Relaxed structures from a DFT study of Ru(C2H5)Cp(CO)2 adsorbed on Ru(0001) precovered with 3.1 C2H5 per nm²

They can include metastable forms and reference structures, such as a clean host or a free molecule. Learned potentials proposed many of the starting structures, and made any amorphous part.

A slab (C10H25Ru100), relaxed in rev-vdW-DF2 with the first 50 atoms held:
135
Lattice="13.5531 0 0 -6.7765 11.7373 0 0 0 25" pbc="T T F"
Ru 0 1.565 6
Ru 2.711 1.565 6
Ru 5.421 1.565 6
Ru 8.132 1.565 6
Ru 10.842 1.565 6
Ru -1.355 3.912 6
Ru 1.355 3.912 6
Ru 4.066 3.912 6
Ru 6.777 3.912 6
Ru 9.487 3.912 6
Ru -2.711 6.26 6
Ru 0 6.26 6
Ru 2.711 6.26 6
Ru 5.421 6.26 6
Ru 8.132 6.26 6
Ru -4.066 8.607 6
Ru -1.355 8.607 6
Ru 1.355 8.607 6
Ru 4.066 8.607 6
Ru 6.776 8.607 6
Ru -5.421 10.955 6
Ru -2.711 10.955 6
Ru 0 10.955 6
Ru 2.711 10.955 6
Ru 5.421 10.955 6
Ru 1.355 0.782 8.138
Ru 4.066 0.782 8.138
Ru 6.777 0.782 8.138
Ru 9.487 0.782 8.138
Ru 12.198 0.782 8.138
Ru 0 3.13 8.138
Ru 2.711 3.13 8.138
Ru 5.421 3.13 8.138
Ru 8.132 3.13 8.138
Ru 10.843 3.13 8.138
Ru -1.355 5.477 8.138
Ru 1.355 5.477 8.138
Ru 4.066 5.477 8.138
Ru 6.777 5.477 8.138
Ru 9.487 5.477 8.138
Ru -2.711 7.825 8.138
Ru 0 7.825 8.138
Ru 2.711 7.825 8.138
Ru 5.421 7.825 8.138
Ru 8.132 7.825 8.138
Ru -4.066 10.172 8.138
Ru -1.355 10.172 8.138
Ru 1.355 10.172 8.138
Ru 4.066 10.172 8.138
Ru 6.777 10.172 8.138
Ru -0.003 1.571 10.248
Ru 2.691 1.564 10.281
Ru 5.428 1.573 10.28
Ru 8.139 1.56 10.262
Ru 10.828 1.554 10.277
Ru -1.351 3.921 10.273
Ru 1.343 3.907 10.26
Ru 4.077 3.921 10.279
Ru 6.778 3.906 10.278
Ru 9.481 3.904 10.275
Ru -2.702 6.26 10.29
Ru -0.005 6.26 10.284
Ru 2.724 6.264 10.275
Ru 5.427 6.261 10.274
Ru 8.136 6.274 10.271
Ru -4.063 8.603 10.28
Ru -1.357 8.61 10.259
Ru 1.356 8.602 10.27
Ru 4.063 8.61 10.269
Ru 6.792 8.599 10.267
Ru -2.694 10.939 10.27
Ru -0.017 10.945 10.267
Ru -5.424 10.967 10.284
Ru 2.709 10.967 10.256
Ru 5.414 10.959 10.27
Ru 4.043 0.813 12.321
Ru 9.528 0.799 12.332
Ru 12.193 0.82 12.33
Ru -0.035 3.106 12.327
Ru 5.431 3.111 12.331
Ru 10.882 3.103 12.334
Ru 2.719 3.158 12.35
Ru -1.349 5.477 12.343
Ru -2.695 7.838 12.34
Ru -0.005 7.812 12.33
Ru 2.683 7.839 12.323
Ru 5.403 7.825 12.346
Ru 8.175 7.835 12.333
Ru 1.395 10.155 12.334
Ru 6.755 10.164 12.345
Ru 1.404 0.751 12.387
Ru 6.784 0.774 12.366
Ru 8.142 3.192 12.389
Ru 4.004 5.439 12.377
Ru 1.358 5.501 12.356
Ru 6.773 5.458 12.351
Ru 9.498 5.47 12.357
Ru 4.129 10.141 12.381
Ru -4.07 10.162 12.357
Ru -1.277 10.198 12.408
C 2.546 0.081 14.103
C 8.146 4.553 14.097
C 2.825 4.757 14.093
C 5.308 9.46 14.083
H 5.479 8.322 14.242
H 6.388 9.865 14.231
C -0.535 11.084 14.249
H 6.52 0.473 14.281
H 3.584 0.555 14.25
H 2.636 3.624 14.253
H 1.767 5.188 14.268
H 7.242 5.262 14.254
H 9.032 5.277 14.264
H -4.01 10.692 14.255
H 1.536 10.223 14.401
H -1.459 11.095 14.854
C 0.575 10.337 14.983
C 8.147 3.655 15.35
H 4.62 4.718 15.341
C 3.623 5.182 15.342
H 0.259 9.322 15.261
H 0.775 0.01 15.384
C 1.764 0.488 15.368
H 1.603 1.575 15.393
H 7.259 3.006 15.36
H 9.036 3.009 15.36
H 3.759 6.273 15.36
H 3.588 9.416 15.424
C 4.571 9.904 15.362
H 4.41 10.992 15.359
H 0.906 10.878 15.891
H 2.308 0.194 16.284
H 8.148 4.263 16.272
H 3.099 4.883 16.267
H 5.147 9.638 16.266

A slab (C10H25Ru100), relaxed in rev-vdW-DF2 with the first 50 atoms held:
135
Lattice="13.5531 0 0 -6.7765 11.7373 0 0 0 25" pbc="T T F"
Ru 0 1.565 6
Ru 2.711 1.565 6
Ru 5.421 1.565 6
Ru 8.132 1.565 6
Ru 10.842 1.565 6
Ru -1.355 3.912 6
Ru 1.355 3.912 6
Ru 4.066 3.912 6
Ru 6.777 3.912 6
Ru 9.487 3.912 6
Ru -2.711 6.26 6
Ru 0 6.26 6
Ru 2.711 6.26 6
Ru 5.421 6.26 6
Ru 8.132 6.26 6
Ru -4.066 8.607 6
Ru -1.355 8.607 6
Ru 1.355 8.607 6
Ru 4.066 8.607 6
Ru 6.776 8.607 6
Ru -5.421 10.955 6
Ru -2.711 10.955 6
Ru 0 10.955 6
Ru 2.711 10.955 6
Ru 5.421 10.955 6
Ru 1.355 0.782 8.138
Ru 4.066 0.782 8.138
Ru 6.777 0.782 8.138
Ru 9.487 0.782 8.138
Ru 12.198 0.782 8.138
Ru 0 3.13 8.138
Ru 2.711 3.13 8.138
Ru 5.421 3.13 8.138
Ru 8.132 3.13 8.138
Ru 10.843 3.13 8.138
Ru -1.355 5.477 8.138
Ru 1.355 5.477 8.138
Ru 4.066 5.477 8.138
Ru 6.777 5.477 8.138
Ru 9.487 5.477 8.138
Ru -2.711 7.825 8.138
Ru 0 7.825 8.138
Ru 2.711 7.825 8.138
Ru 5.421 7.825 8.138
Ru 8.132 7.825 8.138
Ru -4.066 10.172 8.138
Ru -1.355 10.172 8.138
Ru 1.355 10.172 8.138
Ru 4.066 10.172 8.138
Ru 6.777 10.172 8.138
Ru 2.702 10.955 10.244
Ru 0.003 1.575 10.257
Ru 2.708 1.563 10.294
Ru 5.437 1.564 10.273
Ru 8.143 1.555 10.265
Ru 10.836 1.554 10.279
Ru -1.351 3.915 10.26
Ru 1.351 3.903 10.281
Ru 4.065 3.912 10.273
Ru 6.778 3.91 10.272
Ru 9.495 3.904 10.265
Ru -0.005 6.245 10.273
Ru -2.704 6.257 10.286
Ru 2.715 6.269 10.271
Ru 5.415 6.259 10.254
Ru 8.123 6.259 10.272
Ru -4.062 8.605 10.282
Ru -1.362 8.598 10.293
Ru 1.368 8.612 10.271
Ru 4.061 8.616 10.255
Ru 6.784 8.593 10.267
Ru -2.715 10.941 10.266
Ru -5.408 10.954 10.287
Ru 0.007 10.955 10.278
Ru 5.409 10.956 10.276
Ru 9.486 0.748 12.336
Ru 2.752 3.143 12.33
Ru 5.382 3.148 12.331
Ru 8.133 3.107 12.348
Ru 10.848 3.12 12.32
Ru -1.357 5.441 12.332
Ru 4.114 5.436 12.321
Ru -2.732 7.816 12.343
Ru -0.024 7.816 12.333
Ru 5.414 7.809 12.342
Ru 8.169 7.839 12.333
Ru -4.078 10.134 12.337
Ru 6.781 10.141 12.335
Ru 1.423 10.175 12.326
Ru 6.737 0.727 12.385
Ru 1.363 0.792 12.364
Ru 4.088 0.793 12.352
Ru 12.176 0.814 12.361
Ru -0.01 3.095 12.402
Ru 6.836 5.416 12.384
Ru 1.387 5.473 12.363
Ru 9.489 5.48 12.357
Ru 2.64 7.776 12.396
Ru 4.111 10.116 12.393
Ru -1.344 10.17 12.355
C 5.552 0.054 14.094
C 0.012 1.695 14.072
C 8.016 4.732 14.09
C 5.286 9.431 14.079
H 0.901 0.956 14.23
H 12.649 0.991 14.231
H 8.202 3.598 14.248
C 1.912 6.891 14.242
H 5.459 8.287 14.225
H 6.365 9.833 14.232
H 4.487 0.473 14.262
H 9.078 5.159 14.259
H 1.617 5.771 14.283
H -1.402 10.658 14.258
H -0.142 7.785 14.424
H 2.855 6.862 14.82
C 0.826 7.657 14.992
H 7.352 0.079 15.338
C 6.338 0.502 15.342
H 6.223 4.726 15.342
C 7.232 5.164 15.344
H 1.159 8.671 15.258
H 6.432 1.598 15.363
C 0.032 2.548 15.355
H -0.839 3.218 15.384
H 0.94 3.167 15.386
H 7.124 6.258 15.371
H 3.537 9.414 15.382
C 4.543 9.854 15.36
H 4.428 10.947 15.396
H 0.502 7.129 15.91
H 5.826 0.181 16.267
H 0.016 1.91 16.258
H 7.751 4.844 16.265
H 5.087 9.53 16.265

A slab (C10H25Ru100), relaxed in rev-vdW-DF2 with the first 50 atoms held:
135
Lattice="13.5531 0 0 -6.7765 11.7373 0 0 0 25" pbc="T T F"
Ru 0 1.565 6
Ru 2.711 1.565 6
Ru 5.421 1.565 6
Ru 8.132 1.565 6
Ru 10.842 1.565 6
Ru -1.355 3.912 6
Ru 1.355 3.912 6
Ru 4.066 3.912 6
Ru 6.777 3.912 6
Ru 9.487 3.912 6
Ru -2.711 6.26 6
Ru 0 6.26 6
Ru 2.711 6.26 6
Ru 5.421 6.26 6
Ru 8.132 6.26 6
Ru -4.066 8.607 6
Ru -1.355 8.607 6
Ru 1.355 8.607 6
Ru 4.066 8.607 6
Ru 6.776 8.607 6
Ru -5.421 10.955 6
Ru -2.711 10.955 6
Ru 0 10.955 6
Ru 2.711 10.955 6
Ru 5.421 10.955 6
Ru 1.355 0.782 8.138
Ru 4.066 0.782 8.138
Ru 6.777 0.782 8.138
Ru 9.487 0.782 8.138
Ru 12.198 0.782 8.138
Ru 0 3.13 8.138
Ru 2.711 3.13 8.138
Ru 5.421 3.13 8.138
Ru 8.132 3.13 8.138
Ru 10.843 3.13 8.138
Ru -1.355 5.477 8.138
Ru 1.355 5.477 8.138
Ru 4.066 5.477 8.138
Ru 6.777 5.477 8.138
Ru 9.487 5.477 8.138
Ru -2.711 7.825 8.138
Ru 0 7.825 8.138
Ru 2.711 7.825 8.138
Ru 5.421 7.825 8.138
Ru 8.132 7.825 8.138
Ru -4.066 10.172 8.138
Ru -1.355 10.172 8.138
Ru 1.355 10.172 8.138
Ru 4.066 10.172 8.138
Ru 6.777 10.172 8.138
Ru 8.133 6.25 10.241
Ru -0.006 1.566 10.261
Ru 2.695 1.563 10.27
Ru 5.422 1.568 10.278
Ru 8.139 1.576 10.293
Ru 10.841 1.568 10.274
Ru -1.354 3.913 10.278
Ru 1.35 3.92 10.271
Ru 4.065 3.917 10.281
Ru 6.779 3.912 10.271
Ru 9.483 3.917 10.263
Ru -2.717 6.26 10.28
Ru 0.005 6.26 10.279
Ru 2.705 6.266 10.272
Ru 5.427 6.262 10.282
Ru -4.067 8.592 10.267
Ru -1.358 8.616 10.268
Ru 1.358 8.611 10.263
Ru 4.069 8.615 10.262
Ru 6.777 8.598 10.268
Ru 2.716 10.945 10.294
Ru -5.429 10.976 10.27
Ru -2.703 10.956 10.281
Ru -0.012 10.957 10.292
Ru 5.414 10.958 10.277
Ru 6.777 0.8 12.339
Ru 9.509 0.784 12.339
Ru 12.232 0.817 12.326
Ru -0.029 3.141 12.332
Ru 2.713 3.169 12.344
Ru 5.417 3.173 12.321
Ru 10.861 3.154 12.328
Ru -1.351 5.471 12.338
Ru 1.351 5.503 12.339
Ru 4.074 5.498 12.332
Ru 6.77 5.505 12.331
Ru 9.491 5.497 12.328
Ru -2.685 7.776 12.333
Ru -0.005 7.791 12.321
Ru 2.721 7.8 12.327
Ru 5.403 7.794 12.329
Ru -4.062 10.125 12.312
Ru 1.347 10.156 12.341
Ru 6.786 10.165 12.341
Ru 1.402 0.827 12.398
Ru 4.033 0.816 12.353
Ru 8.12 3.139 12.404
Ru 8.123 7.873 12.388
Ru -1.338 10.151 12.398
Ru 4.07 10.181 12.401
C 8.131 9.217 14.094
H -4.485 9.87 14.24
H 7.28 9.988 14.242
H 3.633 0.728 14.271
C 2.509 1.009 14.254
H 2.748 3.24 14.438
H 9.533 0.434 14.499
H 7.032 0.989 14.493
C 8.022 2.973 14.547
C -1.163 10.077 14.544
H 1.039 10.281 14.494
C 3.965 10.319 14.548
H 2.094 0.184 14.86
H 11.253 0.676 14.948
H 5.958 2.357 14.94
H 9.034 2.705 14.892
H 7.803 3.982 14.932
H 0.45 8.64 14.923
H -1.904 9.352 14.923
H 3.215 9.583 14.881
H 4.937 9.987 14.95
H -1.459 11.074 14.91
C 6.989 1.975 15.042
C 2.377 2.334 15
C 0.228 9.715 15.036
C 3.628 11.714 15.048
H 1.33 2.544 15.258
H 8.926 7.636 15.376
H 7.154 7.744 15.378
C 8.079 8.336 15.358
H 2.988 2.352 15.922
H 7.138 1.685 16.102
H 0.395 9.983 16.099
H 3.302 11.728 16.108
H 8.119 8.954 16.272

A slab (C10H25Ru100), relaxed in rev-vdW-DF2 with the first 50 atoms held:
135
Lattice="13.5531 0 0 -6.7765 11.7373 0 0 0 25" pbc="T T F"
Ru 0 1.565 6
Ru 2.711 1.565 6
Ru 5.421 1.565 6
Ru 8.132 1.565 6
Ru 10.842 1.565 6
Ru -1.355 3.912 6
Ru 1.355 3.912 6
Ru 4.066 3.912 6
Ru 6.777 3.912 6
Ru 9.487 3.912 6
Ru -2.711 6.26 6
Ru 0 6.26 6
Ru 2.711 6.26 6
Ru 5.421 6.26 6
Ru 8.132 6.26 6
Ru -4.066 8.607 6
Ru -1.355 8.607 6
Ru 1.355 8.607 6
Ru 4.066 8.607 6
Ru 6.776 8.607 6
Ru -5.421 10.955 6
Ru -2.711 10.955 6
Ru 0 10.955 6
Ru 2.711 10.955 6
Ru 5.421 10.955 6
Ru 1.355 0.782 8.138
Ru 4.066 0.782 8.138
Ru 6.777 0.782 8.138
Ru 9.487 0.782 8.138
Ru 12.198 0.782 8.138
Ru 0 3.13 8.138
Ru 2.711 3.13 8.138
Ru 5.421 3.13 8.138
Ru 8.132 3.13 8.138
Ru 10.843 3.13 8.138
Ru -1.355 5.477 8.138
Ru 1.355 5.477 8.138
Ru 4.066 5.477 8.138
Ru 6.777 5.477 8.138
Ru 9.487 5.477 8.138
Ru -2.711 7.825 8.138
Ru 0 7.825 8.138
Ru 2.711 7.825 8.138
Ru 5.421 7.825 8.138
Ru 8.132 7.825 8.138
Ru -4.066 10.172 8.138
Ru -1.355 10.172 8.138
Ru 1.355 10.172 8.138
Ru 4.066 10.172 8.138
Ru 6.777 10.172 8.138
Ru 6.769 3.917 10.246
Ru -2.707 6.245 10.243
Ru 1.346 8.614 10.247
Ru -0.005 1.567 10.275
Ru 2.728 1.556 10.272
Ru 5.431 1.564 10.257
Ru 8.123 1.572 10.279
Ru 10.857 1.562 10.262
Ru -1.345 3.91 10.281
Ru 1.356 3.91 10.282
Ru 4.072 3.907 10.283
Ru 9.48 3.913 10.275
Ru -0.005 6.264 10.278
Ru 2.705 6.272 10.27
Ru 5.429 6.258 10.269
Ru 8.134 6.255 10.277
Ru -4.059 8.585 10.272
Ru -1.358 8.594 10.276
Ru 4.057 8.61 10.278
Ru 6.789 8.604 10.284
Ru 2.704 10.939 10.292
Ru -5.421 10.956 10.295
Ru -2.703 10.967 10.267
Ru 0.006 10.959 10.285
Ru 5.42 10.97 10.253
Ru 6.738 0.771 12.34
Ru 9.441 0.786 12.343
Ru -0.012 3.147 12.335
Ru 2.71 3.15 12.34
Ru 5.471 3.125 12.32
Ru 6.823 5.443 12.331
Ru -1.342 5.486 12.338
Ru 1.307 5.474 12.331
Ru 4.062 5.483 12.349
Ru 9.485 5.519 12.329
Ru 0.043 7.804 12.332
Ru 5.435 7.8 12.342
Ru 8.128 7.783 12.338
Ru -4.062 10.114 12.323
Ru 1.354 10.145 12.337
Ru 12.219 0.741 12.385
Ru 1.397 0.814 12.363
Ru 4.03 0.82 12.401
Ru 8.182 3.107 12.39
Ru 10.844 3.14 12.353
Ru 2.758 7.784 12.394
Ru -2.695 7.862 12.389
Ru -1.333 10.155 12.358
Ru 4.058 10.198 12.357
Ru 6.778 10.177 12.352
C 9.358 2.426 14.087
C 3.95 7.09 14.082
C -2.679 9.198 14.099
C 5.444 11.119 14.077
H 9.499 1.286 14.239
H 10.436 2.822 14.246
H 4.144 5.953 14.237
H 5.018 7.515 14.242
H -3.611 9.857 14.25
H 4.527 10.416 14.229
H 6.33 10.37 14.216
H 1.799 0.716 14.283
C 2.921 1.008 14.256
H -1.815 9.952 14.258
H 2.666 3.235 14.439
H 3.351 0.188 14.857
C 3.046 2.335 15.002
H 4.093 2.551 15.254
C 8.599 2.878 15.349
C 12.259 0.197 15.384
H -0.399 0.833 15.414
H 7.588 2.446 15.364
H 8.499 3.972 15.366
H 2.192 7.023 15.372
C 3.18 7.505 15.351
H -3.494 7.611 15.361
H -1.72 7.696 15.36
C -2.638 8.3 15.351
H 3.019 8.593 15.37
H 11.382 0.854 15.46
H 2.438 2.349 15.927
H 9.128 2.561 16.266
H 3.732 7.216 16.262
H -2.666 8.908 16.273
H 5.492 11.273 16.27

A slab (C19H35O2Ru101), relaxed in rev-vdW-DF2 with the first 50 atoms held:
157
Lattice="13.5531 0 0 -6.7765 11.7373 0 0 0 25" pbc="T T F"
Ru 0 1.565 6
Ru 2.711 1.565 6
Ru 5.421 1.565 6
Ru 8.132 1.565 6
Ru 10.842 1.565 6
Ru -1.355 3.912 6
Ru 1.355 3.912 6
Ru 4.066 3.912 6
Ru 6.777 3.912 6
Ru 9.487 3.912 6
Ru -2.711 6.26 6
Ru 0 6.26 6
Ru 2.711 6.26 6
Ru 5.421 6.26 6
Ru 8.132 6.26 6
Ru -4.066 8.607 6
Ru -1.355 8.607 6
Ru 1.355 8.607 6
Ru 4.066 8.607 6
Ru 6.776 8.607 6
Ru -5.421 10.955 6
Ru -2.711 10.955 6
Ru 0 10.955 6
Ru 2.711 10.955 6
Ru 5.421 10.955 6
Ru 1.355 0.782 8.138
Ru 4.066 0.782 8.138
Ru 6.777 0.782 8.138
Ru 9.487 0.782 8.138
Ru 12.198 0.782 8.138
Ru 0 3.13 8.138
Ru 2.711 3.13 8.138
Ru 5.421 3.13 8.138
Ru 8.132 3.13 8.138
Ru 10.843 3.13 8.138
Ru -1.355 5.477 8.138
Ru 1.355 5.477 8.138
Ru 4.066 5.477 8.138
Ru 6.777 5.477 8.138
Ru 9.487 5.477 8.138
Ru -2.711 7.825 8.138
Ru 0 7.825 8.138
Ru 2.711 7.825 8.138
Ru 5.421 7.825 8.138
Ru 8.132 7.825 8.138
Ru -4.066 10.172 8.138
Ru -1.355 10.172 8.138
Ru 1.355 10.172 8.138
Ru 4.066 10.172 8.138
Ru 6.777 10.172 8.138
Ru 6.779 8.61 10.244
Ru 2.712 1.538 10.291
Ru 0.015 1.552 10.307
Ru 5.42 1.561 10.272
Ru 8.136 1.577 10.254
Ru 10.829 1.571 10.252
Ru -1.361 3.899 10.264
Ru 1.35 3.928 10.279
Ru 4.057 3.91 10.28
Ru 6.791 3.916 10.269
Ru 9.497 3.902 10.25
Ru -2.713 6.27 10.27
Ru 0.005 6.265 10.276
Ru 2.696 6.258 10.26
Ru 5.431 6.271 10.274
Ru 8.129 6.265 10.279
Ru -4.065 8.603 10.268
Ru -1.364 8.609 10.283
Ru 1.35 8.607 10.285
Ru 4.074 8.603 10.269
Ru 5.423 10.949 10.27
Ru -5.402 10.966 10.28
Ru -2.72 10.958 10.252
Ru -0.012 10.957 10.287
Ru 2.698 10.962 10.264
Ru 12.2 0.816 12.323
Ru 0.011 3.11 12.318
Ru 2.702 3.166 12.342
Ru 5.441 3.159 12.302
Ru -1.381 5.458 12.335
Ru 4.099 5.49 12.324
Ru 6.808 5.479 12.319
Ru 9.445 5.49 12.322
Ru -2.728 7.828 12.327
Ru -0.025 7.849 12.334
Ru 2.713 7.838 12.34
Ru 8.125 7.79 12.319
Ru 6.725 10.127 12.328
Ru -1.372 10.168 12.346
Ru 1.311 10.158 12.321
Ru 4.016 10.204 12.338
Ru 9.546 0.728 12.366
Ru 4.112 0.796 12.441
Ru 6.813 0.79 12.362
Ru 8.103 3.084 12.377
Ru 10.861 3.194 12.386
Ru 1.317 5.499 12.395
Ru 5.38 7.771 12.366
Ru -4.052 10.113 12.429
Ru 1.354 0.777 12.495
C -5.444 10.778 13.885
C 3.103 1.69 14.002
C 4.255 7.096 14.084
C -2.213 4.23 14.242
H -1.498 5.141 14.222
H 4.072 5.965 14.236
H 3.202 7.532 14.248
H 3.792 10.428 14.244
C 3.422 11.531 14.232
H 7.04 1.145 14.267
C 7.434 2.237 14.255
O 3.052 2.865 14.448
O 7.115 10.199 14.43
H 12.164 0.807 14.502
H 5.474 3.26 14.56
C 1.187 5.369 14.554
H 9.492 5.394 14.628
H -1.555 9.491 14.717
H 8.385 2.106 14.799
H -1.576 3.497 14.771
H 0.622 4.448 14.792
H 2.469 11.414 14.78
Ru -3.879 11.643 14.829
H 2.22 5.157 14.87
H 0.731 1.558 14.989
C 11.217 0.575 15.056
C 6.447 3.074 15.071
C 10.182 4.68 15.135
H -0.421 6.781 15.068
H 1.2 7.474 15.176
H 6.873 4.065 15.289
C 0.623 6.549 15.342
H 6.03 7.004 15.35
C 5.057 7.517 15.332
H 5.259 8.598 15.329
H 10.804 1.541 15.38
C -2.169 10.088 15.398
H 9.568 3.825 15.452
H 5.814 0.22 15.646
C 1.208 0.986 15.799
H -3.924 8.742 15.772
H 11.555 0.011 15.945
C -1.84 11.377 15.915
H 6.176 2.591 16.03
H -3.005 5.204 16.039
C -3.395 9.667 15.995
H 0.521 0.179 16.083
H 4.508 7.263 16.256
H 0.637 6.345 16.431
H 2.261 2.666 16.718
C 3.913 0.03 16.818
C -3.833 10.697 16.866
C 1.497 1.915 16.964
H 0.573 2.47 17.213
H 3.895 0.947 17.398
H -4.729 10.671 17.48
H 1.799 1.383 17.879

A slab (C19H35O2Ru101), relaxed in rev-vdW-DF2 with the first 50 atoms held:
157
Lattice="13.5531 0 0 -6.7765 11.7373 0 0 0 25" pbc="T T F"
Ru 0 1.565 6
Ru 2.711 1.565 6
Ru 5.421 1.565 6
Ru 8.132 1.565 6
Ru 10.842 1.565 6
Ru -1.355 3.912 6
Ru 1.355 3.912 6
Ru 4.066 3.912 6
Ru 6.777 3.912 6
Ru 9.487 3.912 6
Ru -2.711 6.26 6
Ru 0 6.26 6
Ru 2.711 6.26 6
Ru 5.421 6.26 6
Ru 8.132 6.26 6
Ru -4.066 8.607 6
Ru -1.355 8.607 6
Ru 1.355 8.607 6
Ru 4.066 8.607 6
Ru 6.776 8.607 6
Ru -5.421 10.955 6
Ru -2.711 10.955 6
Ru 0 10.955 6
Ru 2.711 10.955 6
Ru 5.421 10.955 6
Ru 1.355 0.782 8.138
Ru 4.066 0.782 8.138
Ru 6.777 0.782 8.138
Ru 9.487 0.782 8.138
Ru 12.198 0.782 8.138
Ru 0 3.13 8.138
Ru 2.711 3.13 8.138
Ru 5.421 3.13 8.138
Ru 8.132 3.13 8.138
Ru 10.843 3.13 8.138
Ru -1.355 5.477 8.138
Ru 1.355 5.477 8.138
Ru 4.066 5.477 8.138
Ru 6.777 5.477 8.138
Ru 9.487 5.477 8.138
Ru -2.711 7.825 8.138
Ru 0 7.825 8.138
Ru 2.711 7.825 8.138
Ru 5.421 7.825 8.138
Ru 8.132 7.825 8.138
Ru -4.066 10.172 8.138
Ru -1.355 10.172 8.138
Ru 1.355 10.172 8.138
Ru 4.066 10.172 8.138
Ru 6.777 10.172 8.138
Ru 9.49 3.905 10.237
Ru -1.368 8.613 10.248
Ru 2.714 1.546 10.29
Ru 0.017 1.555 10.303
Ru 5.418 1.557 10.263
Ru 8.145 1.577 10.256
Ru 10.825 1.563 10.285
Ru -1.345 3.917 10.271
Ru 1.347 3.908 10.283
Ru 4.057 3.913 10.285
Ru 6.798 3.915 10.277
Ru -2.693 6.267 10.274
Ru -0.005 6.274 10.257
Ru 2.712 6.255 10.276
Ru 5.42 6.274 10.256
Ru 8.136 6.253 10.281
Ru -4.068 8.602 10.264
Ru 1.34 8.61 10.273
Ru 4.072 8.6 10.276
Ru 6.769 8.602 10.258
Ru -0.011 10.949 10.281
Ru -5.404 10.965 10.28
Ru -2.721 10.958 10.259
Ru 2.7 10.966 10.274
Ru 5.42 10.952 10.269
Ru 6.81 0.765 12.344
Ru 12.208 0.8 12.322
Ru 0.01 3.103 12.322
Ru 5.465 3.129 12.304
Ru 10.853 3.148 12.347
Ru 1.309 5.5 12.348
Ru 4.078 5.494 12.338
Ru 9.461 5.487 12.31
Ru -2.718 7.818 12.32
Ru 2.704 7.841 12.311
Ru 8.175 7.802 12.309
Ru 6.727 10.122 12.329
Ru -1.361 10.158 12.333
Ru 1.299 10.159 12.316
Ru 4.024 10.178 12.34
Ru 9.539 0.706 12.403
Ru 4.107 0.781 12.434
Ru 8.091 3.088 12.375
Ru 2.707 3.171 12.361
Ru -1.419 5.414 12.375
Ru 6.784 5.509 12.355
Ru 0.023 7.777 12.411
Ru 5.439 7.767 12.379
Ru -4.045 10.108 12.427
Ru 1.359 0.78 12.506
C -5.448 10.797 13.879
C 3.102 1.706 14.003
C 6.954 2.438 14.089
C 5.462 6.406 14.091
H 6.796 1.298 14.221
H 5.882 2.838 14.234
H 6.323 5.635 14.228
H 3.803 10.398 14.242
H 11.062 3.44 14.263
C -2.017 4.497 14.257
H 4.533 5.745 14.277
H 1.105 5.762 14.268
C 0.751 6.869 14.253
C 3.443 11.506 14.25
O 7.116 10.216 14.433
H 12.194 0.772 14.503
O 3.095 2.874 14.469
H 2.744 7.854 14.467
H 9.636 5.529 14.697
H -1.669 9.405 14.71
H -1.05 4.292 14.756
H -0.186 6.78 14.829
H 2.498 11.389 14.815
Ru -3.879 11.656 14.829
H 0.734 1.575 15.001
C 1.796 7.661 15.036
C 11.261 0.524 15.071
C -2.92 5.347 15.155
H -2.476 6.34 15.332
C 5.599 7.292 15.345
H 6.544 7.853 15.312
H 1.408 8.652 15.319
H 10.863 1.482 15.438
H 8.706 2.438 15.395
C 7.692 2.863 15.373
H 7.786 3.957 15.419
H 4.788 8.032 15.404
C -2.233 10.04 15.399
H 5.841 0.118 15.575
C 1.217 1.004 15.807
H -4.037 8.786 15.849
H 2.125 7.128 15.949
C -1.835 11.326 15.877
H 4.844 11.668 15.932
C -3.461 9.69 16.038
H 0.532 0.198 16.1
H 10.452 4.865 16.135
H 7.154 2.525 16.279
H 5.578 6.683 16.267
H 2.274 2.693 16.701
C 3.961 0.046 16.796
C -3.829 10.759 16.893
C 1.522 1.936 16.965
H 0.599 2.482 17.235
H 3.993 0.978 17.352
H -4.71 10.787 17.529
H 1.851 1.411 17.875
